Relaxed structures from a DFT study of N on C's site at the Si core of the Lomer edge dislocation in SiC (F-43m)

They can include metastable forms and reference structures, such as a clean host or a free molecule. Learned potentials proposed many of the starting structures, and made any amorphous part.

The defect in the dipole's cell (C279NSi280, charge +1), relaxed in r2SCAN:
560
Lattice="15.3561 -15.482 -1.5404 15.3562 15.482 1.5401 0 0 12.3218" pbc="T T T"
Si 15.316 -13.819 0.002
C 13.92 -12.652 0
C 16.978 -12.727 -0.002
Si 15.748 -9.396 0
Si 18.83 -9.44 0
Si 12.737 -9.318 0
Si 9.729 -9.208 0
C 20.432 -8.352 0
C 14.277 -8.265 0
C 17.315 -8.306 0
C 8.187 -8.195 0
C 11.27 -8.206 0
Si 6.65 -5.166 0
Si 9.724 -5.159 0
Si 12.735 -5.071 0
Si 15.733 -4.99 0
Si 18.821 -4.948 0
Si 21.966 -4.879 0
Si 25.118 -4.88 0
C 8.182 -4.169 0
C 5.177 -4.059 0
C 11.194 -4.056 0
C 14.164 -3.907 0
C 17.215 -3.861 0
C 20.34 -3.791 0
C 26.746 -3.792 0
C 23.543 -3.693 0
Si 7.044 -1.016 0
Si 9.347 -1.029 0
Si 4.058 -0.767 0
Si 12.209 -0.68 0
Si 1.102 -0.6 0
Si 15.255 -0.585 0
Si 18.358 -0.516 0
Si 28.727 -0.519 0
Si 21.552 -0.365 0
Si 25.535 -0.366 0
C 15.068 -14.906 1.54
Si 14.074 -11.563 1.541
Si 17.125 -11.631 1.54
C 18.765 -10.567 1.535
C 15.667 -10.491 1.539
C 12.678 -10.374 1.54
Si 8.188 -7.184 1.54
Si 11.271 -7.185 1.54
Si 14.287 -7.196 1.54
Si 17.326 -7.193 1.54
Si 20.435 -7.201 1.541
Si 23.543 -7.206 1.541
C 6.64 -6.175 1.54
C 9.731 -6.172 1.54
C 12.777 -6.117 1.54
C 15.788 -6.083 1.54
C 18.867 -6.075 1.54
C 21.988 -6.036 1.54
Si 8.182 -3.162 1.534
Si 5.253 -3.024 1.539
Si 11.124 -3.015 1.539
Si 14.044 -2.823 1.541
Si 17.098 -2.76 1.54
Si 20.257 -2.667 1.54
Si 26.827 -2.669 1.541
Si 23.542 -2.538 1.54
C 6.757 -2.019 1.528
C 9.6 -2.041 1.536
C 3.923 -1.77 1.548
C 12.445 -1.759 1.54
C 15.466 -1.671 1.54
C 18.56 -1.612 1.54
C 28.527 -1.613 1.54
C 21.772 -1.481 1.54
C 25.316 -1.481 1.54
Si 10.159 1.431 1.542
Si 6.278 1.467 1.548
Si 3.057 1.601 1.548
Si 13.334 1.596 1.541
Si 16.421 1.661 1.54
Si 19.441 1.757 1.54
Si 27.65 1.758 1.541
Si 22.256 2.085 1.54
Si 24.834 2.085 1.54
C 8.167 2.406 1.535
C 4.8 2.64 1.525
C 11.597 2.657 1.541
C 14.765 2.757 1.54
C 17.817 2.829 1.54
C 20.702 3.048 1.54
C 26.388 3.048 1.54
C 23.545 3.322 1.54
Si 9.751 5.946 1.541
Si 6.622 5.953 1.542
Si 12.903 6.038 1.541
Si 15.984 6.083 1.54
Si 18.994 6.161 1.54
Si 22.003 6.273 1.54
C 8.187 7.111 1.54
C 11.297 7.126 1.54
C 14.416 7.176 1.54
C 17.455 7.217 1.54
C 20.461 7.274 1.54
Si 18.995 10.403 1.54
Si 12.905 10.529 1.54
Si 15.992 10.484 1.54
C 14.513 11.618 1.54
C 17.563 11.569 1.54
Si 15.313 -13.819 3.081
C 13.917 -12.652 3.08
C 16.97 -12.725 3.08
Si 15.748 -9.397 3.08
Si 18.83 -9.444 3.08
Si 12.737 -9.318 3.08
Si 9.729 -9.208 3.081
C 20.432 -8.354 3.08
C 14.277 -8.265 3.08
C 17.316 -8.308 3.079
C 8.187 -8.194 3.081
C 11.269 -8.205 3.08
Si 6.65 -5.162 3.08
Si 9.723 -5.156 3.077
Si 12.735 -5.071 3.08
Si 15.733 -4.99 3.081
Si 18.821 -4.948 3.081
Si 21.966 -4.879 3.081
Si 25.119 -4.88 3.081
C 8.181 -4.164 3.074
C 5.179 -4.055 3.079
C 11.195 -4.055 3.079
C 14.165 -3.907 3.081
C 17.216 -3.861 3.081
C 20.34 -3.791 3.081
C 26.747 -3.792 3.081
C 23.543 -3.693 3.081
Si 7.046 -1.034 3.084
Si 9.344 -1.039 3.082
Si 4.177 -0.671 3.084
Si 12.205 -0.679 3.082
Si 1.121 -0.584 3.083
Si 15.255 -0.584 3.081
Si 18.358 -0.516 3.081
Si 28.73 -0.517 3.081
Si 21.552 -0.365 3.081
Si 25.536 -0.365 3.081
C 5.905 0.382 3.054
C 10.481 0.377 3.081
C 2.801 0.515 3.08
C 13.579 0.515 3.081
C 16.666 0.575 3.081
C 19.763 0.672 3.081
C 27.327 0.673 3.08
C 22.726 1.068 3.08
C 24.363 1.068 3.081
Si 8.184 3.583 3.085
Si 4.915 3.761 3.081
Si 11.47 3.761 3.082
Si 14.61 3.85 3.081
Si 17.659 3.917 3.081
Si 20.61 4.099 3.081
Si 26.479 4.1 3.081
Si 23.545 4.287 3.081
C 6.597 4.784 3.08
C 9.775 4.779 3.079
C 12.971 4.92 3.081
C 16.068 4.992 3.081
C 19.055 5.108 3.081
C 22.014 5.269 3.081
C 25.075 5.27 3.08
Si 11.293 8.276 3.081
Si 14.403 8.285 3.081
Si 17.443 8.283 3.081
Si 20.459 8.292 3.081
C 9.742 9.445 3.081
C 12.862 9.404 3.081
C 15.942 9.397 3.081
C 18.954 9.363 3.081
Si 17.67 12.64 3.084
Si 14.625 12.717 3.082
C 16.264 13.807 3.083
C 15.068 -14.906 4.621
Si 14.073 -11.563 4.621
Si 17.123 -11.631 4.621
C 18.761 -10.563 4.621
C 15.665 -10.49 4.621
C 12.677 -10.373 4.621
Si 8.188 -7.182 4.62
Si 11.271 -7.184 4.62
Si 14.287 -7.196 4.62
Si 17.327 -7.194 4.621
Si 20.435 -7.203 4.621
Si 23.543 -7.207 4.621
C 6.641 -6.173 4.62
C 9.731 -6.17 4.619
C 12.777 -6.117 4.62
C 15.789 -6.084 4.621
C 18.868 -6.076 4.621
C 21.988 -6.036 4.621
Si 8.188 -3.17 4.621
Si 5.252 -3.015 4.622
Si 11.127 -3.016 4.621
Si 14.044 -2.823 4.621
Si 17.099 -2.759 4.621
Si 20.257 -2.667 4.621
Si 26.829 -2.668 4.621
Si 23.542 -2.537 4.621
C 6.771 -2.042 4.619
C 9.605 -2.047 4.621
C 3.933 -1.755 4.618
C 12.447 -1.759 4.621
C 15.466 -1.671 4.621
C 18.561 -1.612 4.621
C 28.528 -1.613 4.621
C 21.773 -1.481 4.621
C 25.316 -1.481 4.621
Si 6.243 1.445 4.619
Si 10.147 1.435 4.622
Si 3.047 1.6 4.623
Si 13.332 1.597 4.621
Si 16.42 1.661 4.621
Si 19.44 1.757 4.621
Si 27.648 1.758 4.621
Si 22.256 2.085 4.621
Si 24.833 2.085 4.621
C 8.182 2.409 4.62
C 4.783 2.654 4.619
C 11.596 2.655 4.621
C 14.764 2.757 4.621
C 17.817 2.829 4.621
C 20.702 3.048 4.621
C 26.387 3.048 4.621
C 23.545 3.322 4.621
Si 6.621 5.949 4.622
Si 9.751 5.945 4.621
Si 12.903 6.038 4.621
Si 15.984 6.083 4.621
Si 18.995 6.161 4.621
Si 22.003 6.273 4.621
C 8.187 7.11 4.621
C 11.297 7.126 4.62
C 14.417 7.176 4.621
C 17.455 7.217 4.621
C 20.461 7.275 4.621
Si 18.997 10.407 4.621
Si 12.906 10.53 4.622
Si 15.994 10.487 4.623
C 14.514 11.619 4.622
C 17.566 11.571 4.624
Si 15.313 -13.819 6.16
C 13.917 -12.652 6.161
C 16.97 -12.725 6.161
Si 15.748 -9.397 6.161
Si 18.83 -9.444 6.162
Si 12.736 -9.317 6.161
Si 9.729 -9.207 6.161
C 20.432 -8.354 6.161
C 14.277 -8.264 6.161
C 17.316 -8.307 6.162
C 8.187 -8.193 6.161
C 11.268 -8.203 6.161
Si 6.65 -5.161 6.161
Si 9.726 -5.159 6.161
Si 12.736 -5.072 6.161
Si 15.734 -4.99 6.161
Si 18.822 -4.948 6.161
Si 21.966 -4.879 6.161
Si 25.12 -4.88 6.161
C 8.186 -4.171 6.161
C 5.179 -4.055 6.161
C 11.197 -4.057 6.161
C 14.165 -3.907 6.161
C 17.216 -3.861 6.161
C 20.34 -3.791 6.161
C 26.748 -3.792 6.161
C 23.544 -3.693 6.161
Si 7.042 -1.035 6.161
Si 9.341 -1.038 6.161
Si 4.179 -0.674 6.161
Si 12.203 -0.678 6.161
Si 1.123 -0.583 6.161
Si 15.254 -0.584 6.161
Si 18.357 -0.516 6.161
Si 28.73 -0.516 6.161
Si 21.552 -0.365 6.161
Si 25.536 -0.365 6.161
C 5.901 0.38 6.161
C 10.48 0.378 6.161
C 2.8 0.515 6.161
C 13.579 0.515 6.161
C 16.666 0.576 6.161
C 19.763 0.672 6.161
C 27.327 0.673 6.161
C 22.726 1.068 6.161
C 24.363 1.068 6.161
Si 8.186 3.58 6.161
Si 4.909 3.764 6.161
Si 11.469 3.761 6.161
Si 14.61 3.85 6.161
Si 17.659 3.917 6.161
Si 20.61 4.099 6.161
Si 26.478 4.1 6.161
Si 23.544 4.287 6.161
C 6.596 4.784 6.161
C 9.777 4.78 6.161
C 12.971 4.92 6.161
C 16.068 4.992 6.161
C 19.055 5.108 6.161
C 22.014 5.269 6.161
C 25.074 5.27 6.161
Si 11.294 8.276 6.161
Si 14.405 8.287 6.162
Si 17.445 8.284 6.161
Si 20.46 8.294 6.161
C 9.742 9.445 6.161
C 12.863 9.404 6.161
C 15.943 9.398 6.162
C 18.955 9.365 6.161
Si 14.632 12.721 6.162
Si 17.689 12.66 6.162
C 16.267 13.811 6.161
C 15.068 -14.906 7.702
Si 14.074 -11.563 7.701
Si 17.125 -11.631 7.701
C 18.765 -10.567 7.706
C 15.667 -10.49 7.702
C 12.678 -10.373 7.701
Si 8.188 -7.182 7.702
Si 11.271 -7.184 7.702
Si 14.287 -7.195 7.702
Si 17.326 -7.193 7.701
Si 20.435 -7.201 7.701
Si 23.543 -7.206 7.701
C 6.641 -6.173 7.702
C 9.731 -6.17 7.703
C 12.777 -6.116 7.702
C 15.788 -6.083 7.701
C 18.868 -6.075 7.701
C 21.988 -6.036 7.701
Si 8.188 -3.17 7.701
Si 5.252 -3.015 7.701
Si 11.127 -3.016 7.701
Si 14.044 -2.823 7.701
Si 17.099 -2.759 7.701
Si 20.257 -2.667 7.701
Si 26.829 -2.668 7.701
Si 23.542 -2.537 7.701
C 6.771 -2.042 7.702
C 9.605 -2.047 7.701
C 3.933 -1.755 7.704
C 12.447 -1.759 7.701
C 15.466 -1.671 7.701
C 18.561 -1.612 7.701
C 28.528 -1.613 7.701
C 21.773 -1.481 7.701
C 25.316 -1.481 7.701
Si 6.243 1.445 7.703
Si 10.147 1.435 7.7
Si 3.047 1.6 7.699
Si 13.332 1.597 7.701
Si 16.42 1.661 7.701
Si 19.441 1.757 7.701
Si 27.648 1.758 7.701
Si 22.256 2.085 7.701
Si 24.833 2.085 7.701
C 8.182 2.409 7.702
C 4.783 2.654 7.703
C 11.596 2.655 7.701
C 14.764 2.757 7.701
C 17.817 2.829 7.701
C 20.702 3.048 7.701
C 26.387 3.048 7.701
C 23.545 3.322 7.701
Si 6.622 5.949 7.7
Si 9.751 5.945 7.701
Si 12.903 6.038 7.701
Si 15.985 6.084 7.701
Si 18.995 6.162 7.701
Si 22.003 6.274 7.701
C 8.187 7.11 7.701
C 11.297 7.126 7.702
C 14.417 7.176 7.701
C 17.456 7.218 7.701
C 20.462 7.276 7.701
Si 18.997 10.41 7.701
Si 12.908 10.531 7.701
Si 15.998 10.492 7.701
C 14.516 11.62 7.701
C 17.569 11.577 7.701
Si 15.316 -13.819 9.239
C 13.92 -12.652 9.242
C 16.978 -12.727 9.243
Si 15.748 -9.396 9.241
Si 18.83 -9.44 9.242
Si 12.737 -9.318 9.241
Si 9.729 -9.208 9.241
C 20.432 -8.352 9.241
C 14.277 -8.264 9.242
C 17.315 -8.306 9.242
C 8.187 -8.194 9.241
C 11.269 -8.205 9.242
Si 6.65 -5.162 9.242
Si 9.723 -5.156 9.245
Si 12.734 -5.071 9.242
Si 15.733 -4.99 9.241
Si 18.821 -4.948 9.241
Si 21.966 -4.879 9.241
Si 25.119 -4.88 9.241
C 8.181 -4.164 9.248
C 5.179 -4.055 9.243
C 11.194 -4.055 9.243
C 14.164 -3.907 9.241
C 17.216 -3.861 9.241
C 20.34 -3.791 9.241
C 26.747 -3.792 9.241
C 23.543 -3.693 9.241
Si 7.046 -1.034 9.238
Si 9.344 -1.039 9.24
Si 4.177 -0.671 9.238
Si 12.205 -0.679 9.24
Si 1.121 -0.584 9.239
Si 15.255 -0.584 9.241
Si 18.358 -0.516 9.241
Si 28.73 -0.517 9.241
Si 21.552 -0.365 9.241
Si 25.536 -0.365 9.241
C 10.481 0.377 9.241
C 2.801 0.515 9.242
C 13.579 0.515 9.241
C 16.666 0.575 9.241
C 19.763 0.672 9.241
C 27.327 0.673 9.241
C 22.726 1.068 9.241
C 24.363 1.068 9.241
Si 8.184 3.583 9.237
Si 4.915 3.761 9.241
Si 11.47 3.761 9.24
Si 14.61 3.85 9.241
Si 17.659 3.917 9.241
Si 20.61 4.099 9.241
Si 26.479 4.1 9.241
Si 23.545 4.287 9.241
C 6.597 4.784 9.242
C 9.776 4.779 9.243
C 12.971 4.92 9.241
C 16.068 4.992 9.241
C 19.055 5.108 9.241
C 22.014 5.269 9.241
C 25.075 5.27 9.241
Si 11.294 8.277 9.241
Si 14.405 8.287 9.241
Si 17.445 8.284 9.241
Si 20.46 8.294 9.241
C 9.742 9.445 9.241
C 12.863 9.405 9.241
C 15.943 9.398 9.24
C 18.955 9.365 9.241
Si 14.632 12.721 9.241
Si 17.689 12.66 9.24
C 16.267 13.811 9.241
C 5.905 0.382 9.267
C 15.072 -14.903 10.782
Si 14.075 -11.563 10.782
Si 17.126 -11.63 10.782
C 18.765 -10.562 10.782
C 15.667 -10.491 10.782
C 12.679 -10.374 10.782
Si 8.188 -7.184 10.782
Si 11.271 -7.185 10.782
Si 14.287 -7.195 10.782
Si 17.326 -7.192 10.782
Si 20.435 -7.201 10.782
Si 23.543 -7.206 10.781
C 6.64 -6.175 10.782
C 9.731 -6.172 10.782
C 12.777 -6.117 10.782
C 15.788 -6.083 10.782
C 18.867 -6.075 10.782
C 21.988 -6.036 10.782
Si 8.182 -3.162 10.788
Si 5.253 -3.024 10.783
Si 11.124 -3.015 10.783
Si 14.044 -2.823 10.781
Si 17.098 -2.759 10.782
Si 20.257 -2.667 10.782
Si 26.827 -2.669 10.781
Si 23.542 -2.538 10.782
C 6.757 -2.019 10.794
C 9.6 -2.041 10.786
C 3.923 -1.77 10.774
C 12.445 -1.759 10.782
C 15.466 -1.671 10.782
C 18.56 -1.612 10.782
C 28.527 -1.613 10.781
C 21.772 -1.481 10.782
C 25.316 -1.481 10.782
Si 10.159 1.431 10.78
Si 6.277 1.467 10.773
Si 3.057 1.601 10.774
Si 13.334 1.596 10.781
Si 16.421 1.661 10.782
Si 19.441 1.757 10.782
Si 27.65 1.758 10.781
Si 22.256 2.085 10.781
Si 24.834 2.085 10.781
C 8.167 2.406 10.787
C 4.8 2.64 10.797
C 11.597 2.657 10.781
C 14.765 2.757 10.782
C 17.817 2.829 10.782
C 20.702 3.048 10.782
C 26.388 3.048 10.781
C 23.545 3.322 10.781
Si 9.751 5.946 10.781
Si 6.622 5.953 10.78
Si 12.903 6.038 10.781
Si 15.984 6.083 10.781
Si 18.995 6.161 10.781
Si 22.003 6.273 10.781
C 8.187 7.111 10.781
C 11.297 7.126 10.782
C 14.417 7.176 10.781
C 17.455 7.217 10.781
C 20.461 7.275 10.781
Si 18.997 10.407 10.781
Si 12.906 10.53 10.781
Si 15.994 10.487 10.78
C 14.514 11.619 10.781
C 17.566 11.571 10.778
N 6.002 0.43 12.322
C 10.486 0.38 12.322
C 2.823 0.525 12.322
C 13.58 0.515 12.322
C 16.667 0.575 12.322
C 19.763 0.672 12.322
C 27.329 0.674 12.322
C 22.727 1.068 12.322
C 24.363 1.068 12.322
Si 8.182 3.589 12.322
Si 4.914 3.772 12.322
Si 11.469 3.761 12.322
Si 14.61 3.85 12.322
Si 17.659 3.917 12.322
Si 20.61 4.099 12.322
Si 26.479 4.1 12.322
Si 23.545 4.287 12.322
C 6.597 4.789 12.322
C 9.775 4.779 12.322
C 12.97 4.92 12.322
C 16.067 4.992 12.322
C 19.055 5.108 12.322
C 22.014 5.269 12.322
C 25.075 5.27 12.322
Si 11.293 8.276 12.322
Si 14.403 8.285 12.321
Si 17.443 8.283 12.321
Si 20.459 8.292 12.322
C 9.742 9.445 12.322
C 12.862 9.404 12.322
C 15.942 9.397 12.321
C 18.954 9.363 12.321
Si 17.67 12.64 12.318
Si 14.625 12.717 12.321
C 16.264 13.807 12.32
